Relaxed structures from a DFT study of InMe3 adsorbed on bare wurtzite ZnO(10-10)

They can include metastable forms and reference structures, such as a clean host or a free molecule. Learned potentials proposed many of the starting structures, and made any amorphous part.

A slab (C3H9InO64Zn64), relaxed in r2SCAN+rVV10 with the first 64 atoms held:
141
Lattice="12.9027 0 0 0 10.3924 0 0 0 30" pbc="T T F"
O 1.611 1.972 5
O 4.837 1.972 5
O 8.062 1.972 5
O 11.288 1.972 5
O 1.611 7.168 5
O 4.837 7.168 5
O 8.062 7.168 5
O 11.288 7.168 5
Zn 1.607 0.163 5.344
Zn 4.833 0.163 5.344
Zn 8.059 0.163 5.344
Zn 11.284 0.163 5.344
Zn 1.607 5.359 5.344
Zn 4.833 5.359 5.344
Zn 8.059 5.359 5.344
Zn 11.284 5.359 5.344
Zn 3.224 2.578 5.815
Zn 6.45 2.578 5.815
Zn 9.675 2.578 5.815
Zn 12.901 2.578 5.815
Zn 3.224 7.774 5.815
Zn 6.45 7.774 5.815
Zn 9.675 7.774 5.815
Zn 12.901 7.774 5.815
O 3.22 4.541 5.964
O 6.446 4.541 5.964
O 9.671 4.541 5.964
O 12.897 4.541 5.964
O 3.22 9.737 5.964
O 6.446 9.737 5.964
O 9.671 9.737 5.964
O 12.897 9.737 5.964
O 0.003 1.941 7.765
O 3.228 1.941 7.765
O 6.454 1.941 7.765
O 9.68 1.941 7.765
O 0.003 7.137 7.765
O 3.228 7.137 7.765
O 6.454 7.137 7.765
O 9.68 7.137 7.765
Zn -0.001 5.179 7.878
Zn 3.225 5.179 7.878
Zn 6.45 5.179 7.878
Zn 9.676 5.179 7.878
Zn -0.001 10.376 7.878
Zn 3.225 10.376 7.878
Zn 6.45 10.376 7.878
Zn 9.676 10.376 7.878
Zn 1.616 2.556 8.675
Zn 4.841 2.556 8.675
Zn 8.067 2.556 8.675
Zn 11.293 2.556 8.675
Zn 1.616 7.752 8.675
Zn 4.841 7.752 8.675
Zn 8.067 7.752 8.675
Zn 11.293 7.752 8.675
O 1.612 4.53 8.758
O 4.838 4.53 8.758
O 8.064 4.53 8.758
O 11.289 4.53 8.758
O 1.612 9.726 8.758
O 4.838 9.726 8.758
O 8.064 9.726 8.758
O 11.289 9.726 8.758
O 11.291 7.121 10.545
O 1.613 1.929 10.559
O 4.84 1.935 10.561
O 8.067 1.928 10.558
O 11.292 1.943 10.562
Zn 1.607 5.169 10.64
Zn 4.839 5.155 10.641
Zn 8.071 5.169 10.64
Zn 11.291 5.154 10.64
O 1.59 7.143 10.572
O 4.839 7.13 10.56
O 8.09 7.143 10.572
Zn 1.614 10.345 10.637
Zn 8.066 10.344 10.638
Zn 4.84 10.352 10.639
Zn 11.291 10.364 10.622
Zn 0.006 2.588 11.438
Zn 3.225 2.584 11.437
Zn 6.456 2.584 11.438
Zn 9.674 2.587 11.439
Zn 3.218 7.774 11.435
Zn 6.461 7.774 11.434
O 3.222 4.542 11.547
O 6.456 4.541 11.546
Zn 9.72 7.77 11.489
Zn 12.862 7.769 11.491
O 3.228 9.734 11.546
O 6.452 9.734 11.546
O 9.69 9.738 11.538
O 12.892 9.737 11.535
O 0 4.543 11.56
O 9.678 4.542 11.558
O 0.002 1.921 13.35
O 9.679 1.92 13.35
O 3.217 1.945 13.353
O 6.463 1.944 13.353
O 3.228 7.138 13.351
O 6.449 7.137 13.35
O 9.743 7.179 13.382
O 12.836 7.181 13.385
Zn 0.007 10.338 13.439
Zn 9.677 10.337 13.444
Zn 3.227 5.173 13.496
Zn 6.451 5.172 13.496
Zn 9.689 5.216 13.494
Zn 12.89 5.217 13.499
Zn 3.226 10.37 13.489
Zn 6.456 10.37 13.489
Zn 11.291 2.761 13.933
Zn 8.087 7.917 13.95
Zn 1.602 2.774 13.959
Zn 4.84 2.751 13.964
Zn 8.079 2.772 13.962
Zn 1.59 7.919 13.952
Zn 4.839 7.967 13.962
O 1.601 4.583 14.306
O 4.839 4.561 14.311
O 8.077 4.582 14.306
O 11.289 4.556 14.316
O 1.611 9.74 14.279
O 8.071 9.737 14.279
O 4.841 9.776 14.314
O 11.295 9.798 14.36
Zn 11.288 7.755 14.505
H 11.185 6.15 16.198
H 8.604 10.119 16.435
C 11.302 7.209 16.467
In 11.305 9.81 16.531
H 1.108 10.054 16.452
H 12.242 7.264 17.021
H 10.473 7.407 17.156
C 9.338 10.352 17.206
C 0.386 10.206 17.254
H 9.313 1.029 17.427
H 0.448 0.84 17.619
H 0.607 9.536 18.086
H 9.103 9.812 18.124

A slab (C3H9InO64Zn64), relaxed in r2SCAN+rVV10 with the first 64 atoms held:
141
Lattice="12.9027 0 0 0 10.3924 0 0 0 30" pbc="T T F"
O 1.611 1.972 5
O 4.837 1.972 5
O 8.062 1.972 5
O 11.288 1.972 5
O 1.611 7.168 5
O 4.837 7.168 5
O 8.062 7.168 5
O 11.288 7.168 5
Zn 1.607 0.163 5.344
Zn 4.833 0.163 5.344
Zn 8.059 0.163 5.344
Zn 11.284 0.163 5.344
Zn 1.607 5.359 5.344
Zn 4.833 5.359 5.344
Zn 8.059 5.359 5.344
Zn 11.284 5.359 5.344
Zn 3.224 2.578 5.815
Zn 6.45 2.578 5.815
Zn 9.675 2.578 5.815
Zn 12.901 2.578 5.815
Zn 3.224 7.774 5.815
Zn 6.45 7.774 5.815
Zn 9.675 7.774 5.815
Zn 12.901 7.774 5.815
O 3.22 4.541 5.964
O 6.446 4.541 5.964
O 9.671 4.541 5.964
O 12.897 4.541 5.964
O 3.22 9.737 5.964
O 6.446 9.737 5.964
O 9.671 9.737 5.964
O 12.897 9.737 5.964
O 0.003 1.941 7.765
O 3.228 1.941 7.765
O 6.454 1.941 7.765
O 9.68 1.941 7.765
O 0.003 7.137 7.765
O 3.228 7.137 7.765
O 6.454 7.137 7.765
O 9.68 7.137 7.765
Zn -0.001 5.179 7.878
Zn 3.225 5.179 7.878
Zn 6.45 5.179 7.878
Zn 9.676 5.179 7.878
Zn -0.001 10.376 7.878
Zn 3.225 10.376 7.878
Zn 6.45 10.376 7.878
Zn 9.676 10.376 7.878
Zn 1.616 2.556 8.675
Zn 4.841 2.556 8.675
Zn 8.067 2.556 8.675
Zn 11.293 2.556 8.675
Zn 1.616 7.752 8.675
Zn 4.841 7.752 8.675
Zn 8.067 7.752 8.675
Zn 11.293 7.752 8.675
O 1.612 4.53 8.758
O 4.838 4.53 8.758
O 8.064 4.53 8.758
O 11.289 4.53 8.758
O 1.612 9.726 8.758
O 4.838 9.726 8.758
O 8.064 9.726 8.758
O 11.289 9.726 8.758
O 1.616 1.925 10.544
O 4.811 1.948 10.575
O 8.062 1.934 10.561
O 11.31 1.944 10.568
Zn 4.842 5.149 10.636
Zn 11.291 5.147 10.639
Zn 1.615 5.167 10.622
Zn 8.068 5.155 10.639
O 1.617 7.139 10.562
O 4.838 7.126 10.559
O 8.067 7.13 10.562
O 11.291 7.123 10.558
Zn 1.612 10.35 10.639
Zn 4.832 10.367 10.64
Zn 8.065 10.351 10.641
Zn 11.295 10.363 10.64
Zn 6.441 2.579 11.436
Zn 9.684 2.576 11.435
Zn 3.232 7.789 11.438
Zn 6.451 7.782 11.436
Zn 9.682 7.778 11.44
Zn 12.899 7.777 11.438
Zn 0.039 2.575 11.479
Zn 3.181 2.569 11.501
O 0.014 4.543 11.537
O 3.218 4.537 11.532
O 6.454 4.538 11.546
O 9.678 4.536 11.548
O 6.446 9.739 11.547
O 9.681 9.736 11.548
O 0 9.732 11.554
O 3.224 9.744 11.562
O 0.003 7.111 13.349
O 3.227 7.122 13.349
O 6.447 1.945 13.354
O 9.669 1.938 13.35
O 0.056 1.975 13.361
O 3.15 1.988 13.404
Zn 0.005 5.136 13.447
Zn 3.241 5.147 13.429
O 6.445 7.143 13.352
O 9.691 7.137 13.356
Zn 0.008 0.015 13.487
Zn 3.209 0.021 13.504
Zn 6.457 5.176 13.488
Zn 9.687 5.17 13.493
Zn 6.452 10.372 13.496
Zn 9.677 10.365 13.498
Zn 11.311 2.714 13.947
Zn 1.612 7.957 13.934
Zn 4.811 2.729 13.96
Zn 8.061 2.769 13.963
Zn 8.069 7.947 13.964
Zn 4.83 7.973 13.955
Zn 11.308 7.962 13.969
O 11.302 4.534 14.283
O 1.633 4.597 14.35
O 4.841 4.552 14.281
O 8.07 4.578 14.315
O 1.607 9.753 14.318
O 4.826 9.781 14.306
O 8.063 9.757 14.311
O 11.302 9.772 14.307
Zn 1.592 2.555 14.504
H 1.216 0.978 16.184
H 11.872 5.137 16.39
C 1.284 2.042 16.453
In 1.635 4.62 16.518
H 4.348 4.711 16.482
H 0.325 2.279 16.925
C 12.643 5.466 17.086
H 12.723 6.556 17.055
H 2.071 2.081 17.21
C 3.632 4.734 17.303
H 3.756 5.652 17.878
H 3.806 3.886 17.968
H 12.384 5.178 18.105

A slab (C3H9InO64Zn64), relaxed in r2SCAN+rVV10 with the first 64 atoms held:
141
Lattice="12.9027 0 0 0 10.3924 0 0 0 30" pbc="T T F"
O 1.611 1.972 5
O 4.837 1.972 5
O 8.062 1.972 5
O 11.288 1.972 5
O 1.611 7.168 5
O 4.837 7.168 5
O 8.062 7.168 5
O 11.288 7.168 5
Zn 1.607 0.163 5.344
Zn 4.833 0.163 5.344
Zn 8.059 0.163 5.344
Zn 11.284 0.163 5.344
Zn 1.607 5.359 5.344
Zn 4.833 5.359 5.344
Zn 8.059 5.359 5.344
Zn 11.284 5.359 5.344
Zn 3.224 2.578 5.815
Zn 6.45 2.578 5.815
Zn 9.675 2.578 5.815
Zn 12.901 2.578 5.815
Zn 3.224 7.774 5.815
Zn 6.45 7.774 5.815
Zn 9.675 7.774 5.815
Zn 12.901 7.774 5.815
O 3.22 4.541 5.964
O 6.446 4.541 5.964
O 9.671 4.541 5.964
O 12.897 4.541 5.964
O 3.22 9.737 5.964
O 6.446 9.737 5.964
O 9.671 9.737 5.964
O 12.897 9.737 5.964
O 0.003 1.941 7.765
O 3.228 1.941 7.765
O 6.454 1.941 7.765
O 9.68 1.941 7.765
O 0.003 7.137 7.765
O 3.228 7.137 7.765
O 6.454 7.137 7.765
O 9.68 7.137 7.765
Zn -0.001 5.179 7.878
Zn 3.225 5.179 7.878
Zn 6.45 5.179 7.878
Zn 9.676 5.179 7.878
Zn -0.001 10.376 7.878
Zn 3.225 10.376 7.878
Zn 6.45 10.376 7.878
Zn 9.676 10.376 7.878
Zn 1.616 2.556 8.675
Zn 4.841 2.556 8.675
Zn 8.067 2.556 8.675
Zn 11.293 2.556 8.675
Zn 1.616 7.752 8.675
Zn 4.841 7.752 8.675
Zn 8.067 7.752 8.675
Zn 11.293 7.752 8.675
O 1.612 4.53 8.758
O 4.838 4.53 8.758
O 8.064 4.53 8.758
O 11.289 4.53 8.758
O 1.612 9.726 8.758
O 4.838 9.726 8.758
O 8.064 9.726 8.758
O 11.289 9.726 8.758
O 1.635 1.937 10.571
O 4.882 1.945 10.581
O 8.059 1.94 10.552
O 11.284 1.937 10.558
Zn 1.614 5.146 10.643
Zn 4.831 5.144 10.64
Zn 8.063 5.153 10.635
Zn 11.303 5.156 10.637
O 1.605 7.126 10.558
O 4.83 7.125 10.559
O 8.068 7.13 10.553
O 11.291 7.135 10.562
Zn 1.601 10.356 10.644
Zn 4.829 10.37 10.623
Zn 8.076 10.373 10.619
Zn 11.276 10.36 10.643
Zn 0.003 2.571 11.438
Zn 6.451 7.746 11.43
Zn -0.001 7.784 11.442
Zn 3.217 7.778 11.43
Zn 9.676 7.757 11.445
Zn 3.262 2.569 11.469
Zn 6.495 2.603 11.528
Zn 9.655 2.611 11.451
O 3.222 4.528 11.55
O 6.449 4.56 11.539
O 9.684 4.571 11.535
O 3.224 9.738 11.546
O 6.459 9.714 11.506
O 0.003 4.532 11.552
O 9.659 9.72 11.567
O 12.888 9.742 11.565
Zn 6.379 0.036 13.34
O 9.688 1.958 13.3
O 3.203 7.116 13.338
O 0.012 1.939 13.359
O 3.282 1.94 13.39
O 6.537 1.974 13.418
O 6.478 7.127 13.353
O 12.893 7.14 13.356
O 9.648 7.155 13.377
Zn 9.687 0.029 13.454
Zn 3.232 5.141 13.495
Zn 6.481 5.119 13.495
Zn 9.641 5.15 13.489
Zn 0.002 5.167 13.499
Zn 3.217 10.367 13.492
Zn 12.873 10.371 13.521
Zn 11.286 2.773 13.942
Zn 4.832 7.893 13.927
Zn 1.641 2.741 13.965
Zn 11.282 7.945 13.977
Zn 1.608 7.955 13.964
Zn 8.053 7.98 13.979
Zn 4.901 2.727 14.127
O 8.066 4.508 14.295
O 1.611 4.553 14.313
O 4.846 4.576 14.319
O 11.279 4.585 14.305
O 4.858 9.71 14.254
O 1.603 9.765 14.317
O 7.996 9.832 14.348
O 11.245 9.757 14.341
Zn 8.157 2.614 14.444
H 4.974 0.988 15.705
H 9.517 3.168 16.05
H 10.074 1.492 16.173
In 7.561 0.395 16.302
C 9.195 2.139 16.266
H 5.83 2.518 16.26
C 5.652 1.45 16.431
H 9.576 9.193 17.096
H 8.941 2.203 17.332
H 5.189 1.354 17.415
H 8.052 8.33 17.396
C 8.56 9.292 17.483
H 8.607 9.556 18.539

A slab (C3H9InO64Zn64), relaxed in r2SCAN+rVV10 with the first 64 atoms held:
141
Lattice="12.9027 0 0 0 10.3924 0 0 0 30" pbc="T T F"
O 1.611 1.972 5
O 4.837 1.972 5
O 8.062 1.972 5
O 11.288 1.972 5
O 1.611 7.168 5
O 4.837 7.168 5
O 8.062 7.168 5
O 11.288 7.168 5
Zn 1.607 0.163 5.344
Zn 4.833 0.163 5.344
Zn 8.059 0.163 5.344
Zn 11.284 0.163 5.344
Zn 1.607 5.359 5.344
Zn 4.833 5.359 5.344
Zn 8.059 5.359 5.344
Zn 11.284 5.359 5.344
Zn 3.224 2.578 5.815
Zn 6.45 2.578 5.815
Zn 9.675 2.578 5.815
Zn 12.901 2.578 5.815
Zn 3.224 7.774 5.815
Zn 6.45 7.774 5.815
Zn 9.675 7.774 5.815
Zn 12.901 7.774 5.815
O 3.22 4.541 5.964
O 6.446 4.541 5.964
O 9.671 4.541 5.964
O 12.897 4.541 5.964
O 3.22 9.737 5.964
O 6.446 9.737 5.964
O 9.671 9.737 5.964
O 12.897 9.737 5.964
O 0.003 1.941 7.765
O 3.228 1.941 7.765
O 6.454 1.941 7.765
O 9.68 1.941 7.765
O 0.003 7.137 7.765
O 3.228 7.137 7.765
O 6.454 7.137 7.765
O 9.68 7.137 7.765
Zn -0.001 5.179 7.878
Zn 3.225 5.179 7.878
Zn 6.45 5.179 7.878
Zn 9.676 5.179 7.878
Zn -0.001 10.376 7.878
Zn 3.225 10.376 7.878
Zn 6.45 10.376 7.878
Zn 9.676 10.376 7.878
Zn 1.616 2.556 8.675
Zn 4.841 2.556 8.675
Zn 8.067 2.556 8.675
Zn 11.293 2.556 8.675
Zn 1.616 7.752 8.675
Zn 4.841 7.752 8.675
Zn 8.067 7.752 8.675
Zn 11.293 7.752 8.675
O 1.612 4.53 8.758
O 4.838 4.53 8.758
O 8.064 4.53 8.758
O 11.289 4.53 8.758
O 1.612 9.726 8.758
O 4.838 9.726 8.758
O 8.064 9.726 8.758
O 11.289 9.726 8.758
O 1.629 1.917 10.533
O 4.832 1.94 10.558
O 8.073 1.948 10.575
O 11.306 1.95 10.573
Zn 1.651 5.168 10.604
Zn 11.256 5.172 10.606
O 1.613 7.136 10.558
O 4.833 7.113 10.563
O 8.065 7.124 10.565
O 11.284 7.142 10.562
Zn 1.64 10.344 10.643
Zn 4.827 10.357 10.647
Zn 8.059 10.361 10.641
Zn 11.287 10.371 10.635
Zn 4.826 5.136 10.663
Zn 8.059 5.146 10.655
O 12.9 4.495 11.406
Zn 0.004 7.833 11.402
Zn 6.442 7.774 11.441
Zn 9.67 7.796 11.442
Zn 0.055 2.52 11.49
Zn 3.2 2.583 11.47
Zn 6.438 2.571 11.454
Zn 9.694 2.587 11.451
Zn 3.226 7.749 11.475
O 6.451 9.734 11.548
O 0.001 9.776 11.55
O 6.45 4.534 11.573
O 3.201 4.553 11.598
O 9.69 4.553 11.591
O 3.233 9.704 11.562
O 9.678 9.754 11.557
Zn 0.057 5.171 13.187
O 3.207 1.961 13.313
O 12.897 7.123 13.285
O 6.451 1.948 13.376
O 0.085 2.011 13.401
O 9.712 1.996 13.391
O 3.189 7.06 13.384
O 6.444 7.13 13.359
O 9.691 7.155 13.366
Zn 0.031 0.046 13.504
Zn 3.218 0.015 13.509
Zn 9.687 0.012 13.503
Zn 6.428 5.162 13.528
Zn 9.698 5.199 13.519
Zn 6.436 10.368 13.501
Zn 3.133 5.081 13.576
Zn 11.318 7.998 13.923
Zn 4.798 2.728 13.994
Zn 11.351 2.75 13.997
Zn 8.057 2.772 13.975
Zn 1.594 7.932 13.991
Zn 4.798 7.922 13.959
Zn 8.054 7.97 13.954
O 4.804 4.551 14.336
O 8.085 4.587 14.328
O 11.407 4.633 14.327
O 1.613 9.737 14.295
O 4.829 9.732 14.298
O 8.072 9.781 14.298
O 11.312 9.798 14.302
O 1.439 4.511 14.391
Zn 1.692 2.478 14.579
In 12.884 4.763 16.038
H 12.666 7.531 16.197
H 12.094 2.122 16.283
H 1.468 7.014 16.272
H 3.207 1.427 16.353
C 2.224 1.91 16.391
C 0.45 6.791 16.614
H 1.528 1.171 16.792
C 12.034 2.997 16.941
H 2.295 2.744 17.095
H 10.987 3.211 17.165
H 0.444 6.919 17.697
H 12.55 2.723 17.86

The free adsorbate (C3H9In), relaxed in r2SCAN+rVV10:
13
C3H9In
In -0.006 0.016 0.008
C 1.907 1.025 0.178
H 2.54 0.518 0.908
H 1.792 2.067 0.471
H 2.425 0.99 -0.783
C -0.047 -2.129 -0.32
H 0.726 -2.628 0.265
H 0.152 -2.336 -1.374
H -1.017 -2.556 -0.068
C -1.867 1.119 0.15
H -2.291 0.981 1.147
H -1.718 2.186 -0.01
H -2.595 0.747 -0.571
